Relaxed surfaces of Li19C48Ga8 (P-3m1)

Miller indices refer to the conventional cell with roughly a = 4.3 Å, c = 47.6 Å. A slab's termination, or an adsorbate's site, needn't be the most stable one. Unless it was free, the lattice is the bulk crystal's, which may come from another functional.

A (01-11) slab (144 C, 24 Ga and 57 Li atoms), relaxed in r2SCAN+rVV10 with the first 81 atoms held:
225
Lattice="4.3013 0 0 -2.1506 48.0641 0 0 0 25.0358" pbc="T T F"
Li 2.151 25.763 10.538
C 1.433 9.205 10.578
C 2.868 9.205 10.578
C -1.433 39.148 10.744
C 1.433 39.148 10.744
Li 2.151 22.59 10.784
C 1.433 5.598 10.859
C 2.868 5.598 10.859
Li 2.151 19.968 10.988
C -1.434 35.53 11.024
C 1.434 35.53 11.024
C 1.433 1.993 11.139
C 2.868 1.993 11.139
Ga 2.151 16.943 11.223
Ga 0 31.809 11.313
C -0.718 46.456 11.419
C 0.718 46.456 11.419
C 0.717 12.919 11.536
C 3.584 12.919 11.536
Li 0 29.129 11.521
Li 2.151 11.105 11.677
Ga 0 26.501 11.726
C -0.718 42.851 11.699
C 0.718 42.851 11.699
C 0.716 9.301 11.817
C 3.586 9.301 11.817
Li 0 23.654 11.947
Li 2.151 7.5 11.957
C -0.718 39.244 11.979
C 0.718 39.244 11.979
C 0.716 5.694 12.098
C 3.586 5.694 12.098
Li 2.151 3.891 12.238
Ga 0 21.006 12.153
C -0.717 35.626 12.262
C 0.717 35.626 12.262
C 0.716 2.089 12.378
C 3.586 2.089 12.378
Li 0 18.172 12.373
Li 2.151 33.366 12.438
Li 2.151 0.289 12.518
Li 0 15.276 12.598
Li 2.151 30.47 12.663
C -1.435 46.553 12.658
C 1.435 46.553 12.658
C 1.434 13.015 12.774
C 2.867 13.015 12.774
Li 0 44.751 12.798
Ga 2.151 27.635 12.883
C -1.435 42.947 12.938
C 1.435 42.947 12.938
C 1.433 9.398 13.056
C 2.868 9.398 13.056
Li 2.151 24.988 13.089
Li 0 41.142 13.078
C -1.435 39.34 13.218
C 1.435 39.34 13.218
C 1.433 5.791 13.337
C 2.868 5.791 13.337
Ga 2.151 22.141 13.31
Li 0 37.536 13.359
Li 2.151 19.513 13.514
C -1.434 35.722 13.5
C 1.434 35.722 13.5
C 1.433 2.185 13.617
C 2.868 2.185 13.617
Ga 2.151 16.832 13.723
Ga 0 31.698 13.813
C -0.718 46.649 13.897
C 0.718 46.649 13.897
C 0.717 13.112 14.012
C 3.584 13.112 14.012
Li 0 28.674 14.048
C -0.718 43.043 14.177
C 0.718 43.043 14.177
C 0.717 9.494 14.292
C 3.584 9.494 14.292
Li 0 26.051 14.251
Li 0 22.879 14.498
C -0.717 39.436 14.458
C 0.717 39.436 14.458
Li 0 3.452 6.302
Ga 2.151 34.031 6.29
Li 2.151 47.855 6.637
Li 2.151 37.071 6.698
Li 2.151 40.496 6.812
Li 0 21.635 6.916
Li 2.151 44.161 6.939
Li 0 18.762 6.965
Li 0 7.642 7.094
Li 2.151 14.264 7.091
C -0.667 38.753 7.101
C 0.667 38.753 7.101
C 0.656 5.336 7.217
C 3.645 5.336 7.217
Li 0 10.574 7.34
C -0.716 35.136 7.325
C 0.716 35.136 7.325
C 0.662 1.707 7.49
C 3.639 1.707 7.49
Ga 0 16.059 7.628
Li 2.151 28.719 7.606
C -1.489 46.084 7.779
C 1.489 46.084 7.779
C 1.488 12.254 7.932
C 2.814 12.254 7.932
C 1.471 8.956 8.13
C 2.83 8.956 8.13
Li 2.151 23.292 8.143
Ga 2.151 26.058 8.109
C -1.491 42.375 8.062
C 1.491 42.375 8.062
Ga 2.151 20.598 8.313
C -1.432 38.87 8.307
C 1.432 38.87 8.307
C 1.444 5.445 8.405
C 2.858 5.445 8.405
Li 2.151 17.489 8.599
C -1.416 35.343 8.562
C 1.416 35.343 8.562
C 1.442 1.806 8.686
C 2.859 1.806 8.686
Li 0 33.346 8.714
Ga 0 27.341 8.892
Li 0 30.246 8.981
C -0.709 46.214 8.971
C 0.709 46.214 8.971
C 0.711 12.568 9.09
C 3.59 12.568 9.09
Li 0 24.668 9.203
C 0.721 9.07 9.341
C 3.581 9.07 9.341
C -0.708 42.524 9.255
C 0.708 42.524 9.255
Ga 0 21.751 9.522
C -0.714 39.009 9.531
C 0.714 39.009 9.531
C 0.714 5.52 9.622
C 3.587 5.52 9.622
Li 0 19.137 9.641
C -0.716 35.456 9.798
C 0.716 35.456 9.798
C 0.715 1.899 9.901
C 3.586 1.899 9.901
Ga 0 16.517 10.026
Ga 2.151 31.2 10.103
Li 2.151 28.354 10.191
C -1.435 46.339 10.183
C 1.435 46.339 10.183
C 1.433 12.778 10.304
C 2.868 12.778 10.304
C -1.435 42.697 10.465
C 1.435 42.697 10.465
C 0.716 5.944 14.571
C 3.586 5.944 14.571
C -0.718 35.864 14.732
C 0.718 35.864 14.732
Li 0 20.288 14.845
C 0.715 2.302 14.852
C 3.586 2.302 14.852
Ga 0 17.441 14.933
Ga 2.151 32.125 15.01
C -1.435 46.742 15.135
C 1.435 46.742 15.135
C 1.434 13.185 15.238
C 2.867 13.185 15.238
Li 2.151 29.505 15.395
C -1.437 43.121 15.414
C 1.437 43.121 15.414
C 1.437 9.633 15.505
C 2.864 9.633 15.505
Ga 2.151 26.891 15.514
C -1.43 39.571 15.694
C 1.43 39.571 15.694
C 1.443 6.118 15.781
C 2.858 6.118 15.781
Li 2.151 23.973 15.833
C -1.439 36.073 15.946
C 1.439 36.073 15.946
C 1.442 2.428 16.065
C 2.859 2.428 16.065
Li 2.151 18.395 16.055
Ga 2.151 21.301 16.144
Li 2.151 15.295 16.322
Li 0 31.152 16.437
C -0.709 46.836 16.35
C 0.709 46.836 16.35
C 0.735 13.298 16.473
C 3.566 13.298 16.473
C -0.707 43.197 16.63
C 0.707 43.197 16.63
C 0.719 9.772 16.729
C 3.583 9.772 16.729
Ga 0 28.043 16.722
Ga 0 22.584 16.927
Li 0 25.35 16.893
C -0.679 39.685 16.906
C 0.679 39.685 16.906
C 0.66 6.266 16.974
C 3.642 6.266 16.974
C -0.663 36.387 17.104
C 0.663 36.387 17.104
C 0.662 2.558 17.257
C 3.64 2.558 17.257
Li 0 19.922 17.43
Ga 2.151 32.583 17.408
C -1.489 46.935 17.546
C 1.489 46.935 17.546
C 1.435 13.506 17.711
C 2.866 13.506 17.711
Li 2.151 38.067 17.695
C -1.495 43.306 17.818
C 1.495 43.306 17.818
C 1.484 9.888 17.934
C 2.817 9.888 17.934
Li 0 34.378 17.945
Li 2.151 40.999 17.941
Li 0 4.48 18.097
Li 2.151 27.007 18.12
Li 2.151 29.88 18.07
Li 0 8.145 18.224
Li 0 11.57 18.338
Li 0 0.787 18.399
Ga 0 14.61 18.745
Li 2.151 45.19 18.734

A (10-12) slab (144 C, 24 Ga and 57 Li atoms), relaxed in r2SCAN+rVV10 with the first 83 atoms held:
225
Lattice="4.3013 0 0 0 48.4952 0 0 0 24.8908" pbc="T T F"
Li 2.151 10.148 10.431
Li 0 18.481 10.47
C 1.434 34.832 10.499
C 2.868 34.832 10.499
C 0.717 11.946 10.711
C 3.584 11.946 10.711
Li 2.151 28.297 10.74
C 1.433 4.595 10.826
C 2.868 4.595 10.826
Li 0 36.63 10.779
Ga 0 21.086 10.875
C 0.718 45.757 10.94
C 3.584 45.757 10.94
C 1.435 38.418 11.057
C 2.866 38.418 11.057
Ga 2.151 30.954 11.153
Ga 2.151 15.934 11.331
Li 0 23.907 11.314
Li 0 40.204 11.334
C 1.433 8.169 11.381
C 2.868 8.169 11.381
C 0.718 0.831 11.495
C 3.584 0.831 11.495
C 1.435 41.993 11.612
C 2.866 41.993 11.612
Ga 0 26.531 11.722
C 0.717 34.642 11.726
C 3.584 34.642 11.726
Li 2.151 18.932 11.797
C 1.434 11.755 11.938
C 2.867 11.755 11.938
Li 0 43.781 11.89
C 0.718 4.404 12.05
C 3.584 4.404 12.05
Li 2.151 21.531 12.201
Li 0 29.34 12.159
C 1.435 45.567 12.168
C 2.866 45.567 12.168
Li 0 13.996 12.286
C 0.717 38.227 12.285
C 3.584 38.227 12.285
Li 0 47.351 12.445
C 0.717 7.979 12.606
C 3.584 7.979 12.606
Li 0 32.211 12.605
C 1.435 0.64 12.723
C 2.866 0.64 12.723
Li 0 16.866 12.732
Li 2.151 24.675 12.69
C 0.718 41.802 12.84
C 3.584 41.802 12.84
Li 0 2.425 13
C 1.434 34.451 12.953
C 2.867 34.451 12.953
Li 2.151 27.274 13.094
C 0.717 11.564 13.165
C 3.584 11.564 13.165
Ga 0 19.675 13.169
C 1.435 4.213 13.278
C 2.866 4.213 13.278
C 0.718 45.376 13.396
C 3.584 45.376 13.396
C 1.433 38.037 13.509
C 2.868 38.037 13.509
Li 0 6.002 13.556
Li 0 22.299 13.577
Ga 2.151 30.272 13.56
Ga 2.151 15.252 13.738
C 1.435 7.788 13.834
C 2.866 7.788 13.834
C 0.718 0.449 13.951
C 3.584 0.449 13.951
Ga 0 25.121 14.016
Li 0 9.576 14.112
C 1.433 41.612 14.065
C 2.868 41.612 14.065
Li 2.151 17.909 14.151
C 0.717 34.26 14.18
C 3.584 34.26 14.18
C 1.434 11.374 14.392
C 2.868 11.374 14.392
Li 0 27.725 14.421
Li 2.151 36.058 14.459
Li 0 26.784 6.2
Li 2.151 48.026 6.562
Li 2.151 3.105 6.695
Li 2.151 6.452 6.655
Li 2.151 37.248 6.91
Li 2.151 43.749 6.944
Li 2.151 40.762 7.011
Li 2.151 24.374 7.131
C 0.666 4.706 7.165
C 3.635 4.706 7.165
Ga 2.151 21.627 7.309
C 1.495 46.032 7.299
C 2.806 46.032 7.299
C 0.668 38.975 7.407
C 3.633 38.975 7.407
Ga 0 15.148 7.542
Ga 0 28.98 7.474
C 1.457 13.727 7.58
C 2.844 13.727 7.58
C 0.657 7.935 7.742
C 3.644 7.935 7.742
Li 0 19.682 7.734
C 1.491 1.186 7.847
C 2.81 1.186 7.847
Ga 2.151 27.206 7.883
C 0.679 42.389 7.919
C 3.622 42.389 7.919
C 1.495 35.388 8.118
C 2.806 35.388 8.118
C 1.432 4.716 8.375
C 2.869 4.716 8.375
C 0.718 12.76 8.381
C 3.583 12.76 8.381
Li 2.151 30.027 8.395
Li 0 22.259 8.468
C 0.707 45.954 8.49
C 3.594 45.954 8.49
C 1.435 38.809 8.6
C 2.866 38.809 8.6
Li 2.151 17.352 8.836
Li 0 25.256 8.799
C 1.435 8.18 8.907
C 2.867 8.18 8.907
C 0.708 1.123 9.047
C 3.593 1.123 9.047
Li 2.151 33.111 9.044
C 1.43 42.295 9.133
C 2.871 42.295 9.133
C 0.707 35.059 9.273
C 3.595 35.059 9.273
C 1.431 12.196 9.487
C 2.87 12.196 9.487
Li 2.151 14.302 9.498
Ga 2.151 20.206 9.451
Li 0 27.644 9.541
C 0.715 4.685 9.605
C 3.587 4.685 9.605
C 1.436 45.875 9.706
C 2.865 45.875 9.706
Ga 0 30.502 9.825
C 0.715 38.617 9.825
C 3.586 38.617 9.825
Li 2.151 22.921 9.901
C 0.719 8.245 10.145
C 3.582 8.245 10.145
Ga 0 15.9 10.052
C 1.434 0.995 10.262
C 2.867 0.995 10.262
Ga 2.151 25.724 10.32
C 0.719 42.161 10.369
C 3.583 42.161 10.369
C 0.719 4.045 14.522
C 3.583 4.045 14.522
Ga 2.151 20.483 14.571
C 1.434 45.211 14.629
C 2.867 45.211 14.629
C 0.719 37.961 14.746
C 3.582 37.961 14.746
Ga 0 30.306 14.839
Li 2.151 23.286 14.99
C 0.715 7.589 15.066
C 3.586 7.589 15.066
Ga 0 15.704 15.066
C 1.436 0.331 15.185
C 2.865 0.331 15.185
Li 0 18.562 15.35
C 0.715 41.521 15.286
C 3.587 41.521 15.286
Ga 2.151 26 15.439
Li 2.151 31.904 15.393
C 1.431 34.01 15.404
C 2.87 34.01 15.404
C 0.707 11.147 15.618
C 3.595 11.147 15.618
C 1.43 3.911 15.758
C 2.871 3.911 15.758
Li 2.151 13.095 15.846
C 0.708 45.084 15.844
C 3.593 45.084 15.844
C 1.435 38.026 15.984
C 2.867 38.026 15.984
Li 0 20.95 16.091
Li 2.151 28.854 16.055
C 1.435 7.397 16.29
C 2.866 7.397 16.29
C 0.707 0.252 16.401
C 3.594 0.252 16.401
Li 0 23.947 16.423
Li 2.151 16.179 16.496
C 0.718 33.446 16.51
C 3.583 33.446 16.51
C 1.432 41.49 16.516
C 2.869 41.49 16.516
C 1.495 10.819 16.773
C 2.806 10.819 16.773
C 0.679 3.817 16.972
C 3.622 3.817 16.972
Ga 2.151 19 17.008
C 1.491 45.02 17.043
C 2.81 45.02 17.043
C 0.657 38.271 17.149
C 3.644 38.271 17.149
Li 0 26.524 17.157
Ga 0 31.059 17.349
C 1.457 32.479 17.311
C 2.844 32.479 17.311
Ga 0 17.226 17.416
C 0.668 7.231 17.483
C 3.633 7.231 17.483
C 1.495 0.174 17.591
C 2.806 0.174 17.591
Ga 2.151 24.579 17.582
C 0.666 41.5 17.726
C 3.635 41.5 17.726
Li 2.151 21.833 17.759
Li 2.151 2.457 17.946
Li 2.151 5.444 17.88
Li 2.151 8.958 17.981
Li 2.151 39.754 18.236
Li 2.151 43.101 18.195
Li 2.151 46.676 18.329
Li 0 19.422 18.69

A (01-12) slab (144 C, 24 Ga and 57 Li atoms), relaxed in r2SCAN+rVV10 with the first 84 atoms held:
225
Lattice="4.3013 0 0 0 48.4952 0 0 0 25.0188" pbc="T T F"
Li 0 3.57 10.551
Li 0 19.244 10.627
C 1.434 35.595 10.598
C 2.868 35.595 10.598
C 0.718 42.947 10.711
C 3.584 42.947 10.711
C 1.435 1.784 10.828
C 2.866 1.784 10.828
C 0.718 9.124 10.945
C 3.584 9.124 10.945
Li 2.151 25.82 10.861
Ga 0 16.587 11.04
Li 0 0 11.106
Ga 0 31.908 11.172
C 0.718 39.372 11.267
C 3.584 39.372 11.267
Li 2.151 22.675 11.35
C 1.435 46.711 11.383
C 2.866 46.711 11.383
C 0.718 5.549 11.501
C 3.584 5.549 11.501
C 1.434 12.9 11.614
C 2.868 12.9 11.614
Li 0 29.251 11.585
Li 0 44.925 11.661
Li 2.151 20.076 11.754
C 0.717 35.786 11.825
C 3.584 35.786 11.825
C 1.435 43.137 11.939
C 2.866 43.137 11.939
Ga 0 26.647 11.989
C 0.718 1.975 12.057
C 3.584 1.975 12.057
C 1.433 9.314 12.17
C 2.868 9.314 12.17
Ga 2.151 17.079 12.22
Li 2.151 33.546 12.173
Li 0 41.348 12.217
Li 0 23.825 12.428
C 1.435 39.563 12.495
C 2.866 39.563 12.495
Li 2.151 30.676 12.62
C 0.718 46.902 12.611
C 3.584 46.902 12.611
C 1.433 5.739 12.726
C 2.868 5.739 12.726
C 0.717 13.09 12.84
C 3.584 13.09 12.84
Ga 0 21.201 12.836
Li 0 37.775 12.773
Li 2.151 11.293 13.12
Ga 2.151 27.866 13.056
C 1.434 35.977 13.052
C 2.868 35.977 13.052
C 0.718 43.328 13.167
C 3.584 43.328 13.167
C 1.433 2.165 13.281
C 2.868 2.165 13.281
Li 0 18.392 13.273
C 0.716 9.505 13.398
C 3.586 9.505 13.398
Li 2.151 25.242 13.464
Li 2.151 7.719 13.676
Li 0 15.522 13.719
Ga 0 31.989 13.672
C 0.717 39.753 13.723
C 3.584 39.753 13.723
C 1.433 47.092 13.836
C 2.868 47.092 13.836
Ga 2.151 22.421 13.903
C 0.716 5.93 13.954
C 3.586 5.93 13.954
C 1.434 13.281 14.067
C 2.867 13.281 14.067
Li 0 28.991 14.138
Li 2.151 4.142 14.232
Li 2.151 19.816 14.308
C 0.717 36.168 14.279
C 3.584 36.168 14.279
C 1.433 43.519 14.392
C 2.868 43.519 14.392
C 0.716 2.356 14.509
C 3.586 2.356 14.509
Li 0 26.392 14.542
Li 2.151 40.153 6.385
Li 0 7.577 6.831
Li 2.151 47.314 6.83
Li 0 10.946 6.86
Li 0 25.771 6.861
Li 2.151 44.372 6.91
Li 0 33.867 7.029
Li 2.151 36.498 7.237
C 1.494 42.07 7.168
C 2.807 42.07 7.168
C 1.481 9.408 7.29
C 2.821 9.408 7.29
C 0.658 0.497 7.414
C 3.643 0.497 7.414
Ga 2.151 14.795 7.53
Li 0 21.785 7.558
Li 2.151 28.419 7.661
C 1.488 38.483 7.721
C 2.813 38.483 7.721
C 0.679 45.8 7.787
C 3.623 45.8 7.787
C 1.493 6.055 7.89
C 2.808 6.055 7.89
Li 0 19.028 7.862
C 0.695 13.392 8.022
C 3.606 13.392 8.022
Ga 2.151 32.649 7.959
Ga 2.151 25.915 8.338
C 1.446 34.659 8.324
C 2.855 34.659 8.324
C 0.708 42.408 8.311
C 3.594 42.408 8.311
C 1.437 1.085 8.44
C 2.864 1.085 8.44
Ga 0 16.366 8.424
C 0.72 9.237 8.494
C 3.581 9.237 8.494
Li 2.151 23.269 8.706
Li 0 30.432 8.786
C 0.709 38.829 8.869
C 3.593 38.829 8.869
C 0.716 5.706 9.031
C 3.585 5.706 9.031
Ga 2.151 20.616 9.036
C 1.431 46.125 8.959
C 2.87 46.125 8.959
Ga 0 27.292 9.144
C 1.424 12.865 9.151
C 2.877 12.865 9.151
C 0.716 35.215 9.43
C 3.585 35.215 9.43
Li 2.151 17.728 9.498
C 1.437 42.693 9.497
C 2.864 42.693 9.497
C 0.72 1.507 9.604
C 3.581 1.507 9.604
C 1.436 9.132 9.721
C 2.865 9.132 9.721
Li 0 24.673 9.699
Ga 2.151 31.168 10.125
C 1.435 39.122 10.052
C 2.866 39.122 10.052
Ga 0 21.806 10.178
C 0.719 46.451 10.157
C 3.583 46.451 10.157
C 1.431 5.539 10.259
C 2.87 5.539 10.259
Li 2.151 28.41 10.3
C 0.712 12.765 10.383
C 3.589 12.765 10.383
Li 2.151 14.957 10.508
C 1.432 9.655 14.643
C 2.87 9.655 14.643
Ga 2.151 17.238 14.742
Li 0 23.408 14.9
Ga 2.151 32.391 14.921
C 1.435 39.914 14.953
C 2.866 39.914 14.953
C 0.718 47.15 15.069
C 3.583 47.15 15.069
C 1.435 6.136 15.184
C 2.866 6.136 15.184
Li 2.151 0.53 15.334
C 0.719 13.343 15.306
C 3.582 13.343 15.306
Li 2.151 29.744 15.369
Li 0 20.789 15.483
C 1.434 36.335 15.503
C 2.867 36.335 15.503
C 0.708 43.653 15.607
C 3.593 43.653 15.607
C 1.441 2.653 15.73
C 2.861 2.653 15.73
Ga 0 18.003 15.832
C 0.723 9.737 15.884
C 3.578 9.737 15.884
Ga 2.151 27.177 15.897
Li 0 34.024 16.061
C 0.709 40.057 16.164
C 3.593 40.057 16.164
Li 2.151 24.381 16.291
C 1.433 47.085 16.309
C 2.868 47.085 16.309
C 0.716 6.332 16.407
C 3.586 6.332 16.407
Li 0 31.102 16.363
C 1.43 13.304 16.53
C 2.871 13.304 16.53
Ga 0 28.387 16.694
C 0.707 36.531 16.717
C 3.594 36.531 16.717
C 0.651 3.067 16.846
C 3.651 3.067 16.846
Ga 2.151 21.738 16.846
C 1.491 43.713 16.802
C 2.811 43.713 16.802
Li 2.151 18.718 16.984
C 1.469 9.751 17.101
C 2.832 9.751 17.101
Ga 0 23.02 17.379
Ga 2.151 32.114 17.436
C 1.491 40.181 17.351
C 2.81 40.181 17.351
Li 0 25.86 17.461
C 0.659 46.854 17.483
C 3.643 46.854 17.483
C 1.483 6.502 17.599
C 2.819 6.502 17.599
C 0.685 13.114 17.749
C 3.616 13.114 17.749
C 1.505 36.815 17.857
C 2.796 36.815 17.857
Li 0 8.205 18.021
Li 0 11.046 18.033
Li 0 20.351 18.007
Li 0 4.823 18.114
Li 2.151 29.294 18.117
Li 2.151 42.12 18.091
Li 2.151 45.395 18.16
Li 2.151 38.668 18.763
Li 2.151 13.108 19.175

A (01-13) slab (144 C, 24 Ga and 57 Li atoms), relaxed in r2SCAN+rVV10 with the first 83 atoms held:
225
Lattice="4.3013 0 0 -2.1506 49.2053 0 0 0 24.7369" pbc="T T F"
C -0.717 35.74 10.409
C 0.717 35.74 10.409
Li 0 41.316 10.383
Li 0 19.154 10.452
C 0.718 1.476 10.748
C 3.584 1.476 10.748
Li 0 7.044 10.726
C 0.717 12.62 10.701
C 3.584 12.62 10.701
Li 0 29.205 10.658
C -1.435 39.556 10.794
C 1.435 39.556 10.794
Li 2.151 22.63 10.916
Li 2.151 33.532 10.924
C 1.435 5.28 11.137
C 2.866 5.28 11.137
Ga 0 16.536 11.062
Li 0 37.794 11.205
C -0.718 43.361 11.183
C 0.718 43.361 11.183
Ga 0 26.638 11.256
Li 0 3.518 11.548
C 0.718 9.086 11.526
C 3.584 9.086 11.526
Li 2.151 20.068 11.513
Li 2.151 30.703 11.583
C -1.434 36.022 11.618
C 1.434 36.022 11.618
C -1.433 47.165 11.568
C 1.433 47.165 11.568
C 1.434 12.901 11.91
C 2.868 12.901 11.91
Li 0 23.857 11.905
C 1.435 1.758 11.958
C 2.866 1.758 11.958
C -0.717 39.838 12.004
C 0.717 39.838 12.004
Ga 2.151 17.114 12.202
Ga 2.151 27.934 12.229
C 0.718 5.563 12.347
C 3.584 5.563 12.347
Li 0 0 12.368
C -1.433 43.643 12.39
C 1.433 43.643 12.39
Ga 0 21.271 12.508
Ga 0 32.091 12.535
C 1.433 9.367 12.733
C 2.868 9.367 12.733
Li 2.151 25.348 12.832
C -0.717 36.304 12.827
C 0.717 36.304 12.827
C -0.716 47.447 12.779
C 0.716 47.447 12.779
C 0.717 13.183 13.119
C 3.584 13.183 13.119
C 0.718 2.041 13.169
C 3.584 2.041 13.169
Li 0 18.502 13.154
Li 0 29.137 13.224
C -1.433 40.119 13.211
C 1.433 40.119 13.211
Li 2.151 45.687 13.189
Li 2.151 11.412 13.532
Ga 2.151 22.567 13.481
C 1.433 5.844 13.554
C 2.868 5.844 13.554
C -0.716 43.925 13.6
C 0.716 43.925 13.6
Ga 2.151 32.669 13.675
Li 0 15.674 13.813
Li 0 26.575 13.821
C 0.716 9.65 13.943
C 3.586 9.65 13.943
C -1.434 36.586 14.036
C 1.434 36.586 14.036
Li 2.151 42.162 14.011
C -1.433 47.729 13.989
C 1.433 47.729 13.989
Li 2.151 20 14.079
C 1.434 13.465 14.328
C 2.867 13.465 14.328
Li 2.151 30.051 14.285
Li 2.151 7.89 14.354
Li 2.151 3.209 6.53
Li 0 8.009 6.537
Li 0 48.18 6.545
Li 2.151 36.442 6.832
Li 0 44.801 6.777
Li 2.151 28.357 6.971
C 1.496 1.008 7.129
C 2.806 1.008 7.129
Li 2.151 6.182 7.124
Li 0 21.605 7.196
C 1.483 13.54 7.272
C 2.818 13.54 7.272
C -0.659 38.14 7.426
C 0.659 38.14 7.426
C 0.678 4.537 7.507
C 3.623 4.537 7.507
C -1.493 43.346 7.539
C 1.493 43.346 7.539
Ga 2.151 15.495 7.606
Li 0 33.127 7.635
Li 0 18.916 7.696
C 1.46 8.049 7.949
C 2.841 8.049 7.949
Ga 2.151 25.764 7.872
C -0.661 46.647 7.942
C 0.661 46.647 7.942
Li 0 29.972 8.003
C -0.667 35.183 8.035
C 0.667 35.183 8.035
C 0.706 1.133 8.315
C 3.595 1.133 8.315
C 0.698 12.864 8.266
C 3.603 12.864 8.266
Li 2.151 23.091 8.34
Ga 0 27.143 8.322
C -1.436 38.752 8.438
C 1.436 38.752 8.438
Ga 0 16.398 8.535
C 1.432 4.699 8.718
C 2.869 4.699 8.718
C -0.716 43.168 8.721
C 0.716 43.168 8.721
Ga 2.151 20.499 8.76
Ga 2.151 31.053 8.901
C 0.728 8.473 9.121
C 3.574 8.473 9.121
Li 0 24.572 9.08
C -1.442 46.753 9.138
C 1.442 46.753 9.138
C -1.437 35.422 9.215
C 1.437 35.422 9.215
Li 2.151 17.69 9.407
C 1.437 1.279 9.524
C 2.865 1.279 9.524
C 1.43 12.598 9.47
C 2.871 12.598 9.47
Li 2.151 28.219 9.555
C -0.72 39.214 9.586
C 0.72 39.214 9.586
Ga 0 21.727 9.807
C 0.717 4.974 9.926
C 3.584 4.974 9.926
C -1.432 43.194 9.958
C 1.432 43.194 9.958
Ga 0 31.744 10.06
C 1.431 8.806 10.315
C 2.871 8.806 10.315
C -0.717 46.93 10.347
C 0.717 46.93 10.347
Li 2.151 25.623 10.354
Li 2.151 14.853 10.533
Li 0 34.352 14.204
C 1.434 2.275 14.39
C 2.867 2.275 14.39
Li 0 23.582 14.383
C -0.72 40.399 14.422
C 0.72 40.399 14.422
Ga 2.151 17.461 14.677
C 0.719 6.012 14.779
C 3.583 6.012 14.779
C -1.434 44.231 14.811
C 1.434 44.231 14.811
Ga 2.151 27.478 14.93
C 1.43 9.992 15.151
C 2.871 9.992 15.151
Li 0 20.987 15.182
C -0.714 47.927 15.213
C 0.714 47.927 15.213
Li 0 31.516 15.33
C -0.72 36.608 15.267
C 0.72 36.608 15.267
C 0.714 13.783 15.522
C 3.588 13.783 15.522
C 0.709 2.453 15.598
C 3.592 2.453 15.598
C -1.423 40.733 15.616
C 1.423 40.733 15.616
Li 2.151 24.634 15.657
Ga 0 18.152 15.836
C 1.434 6.037 16.016
C 2.867 6.037 16.016
Ga 0 28.707 15.977
C -0.718 44.506 16.019
C 0.718 44.506 16.019
Ga 2.151 32.807 16.202
C 0.714 10.454 16.299
C 3.587 10.454 16.299
Ga 2.151 22.062 16.415
Li 0 26.114 16.397
C -1.444 48.072 16.422
C 1.444 48.072 16.422
C -1.453 36.341 16.471
C 1.453 36.341 16.471
C 1.484 14.022 16.701
C 2.818 14.022 16.701
Li 2.151 19.233 16.734
C 1.49 2.558 16.795
C 2.812 2.558 16.795
C -0.691 41.156 16.788
C 0.691 41.156 16.788
Ga 0 23.441 16.865
Li 2.151 30.29 17.041
Li 2.151 16.079 17.102
Ga 0 33.71 17.131
C 0.658 5.86 17.198
C 3.643 5.86 17.198
C -1.473 44.668 17.23
C 1.473 44.668 17.23
C 1.492 11.065 17.311
C 2.809 11.065 17.311
Li 2.151 27.6 17.541
C -0.667 35.665 17.465
C 0.667 35.665 17.465
Li 0 43.023 17.613
C -0.655 48.197 17.608
C 0.655 48.197 17.608
Li 0 20.848 17.766
Li 0 12.763 17.905
Li 2.151 4.404 17.96
Li 2.151 1.025 18.192
Li 2.151 41.196 18.2
Li 0 45.996 18.207
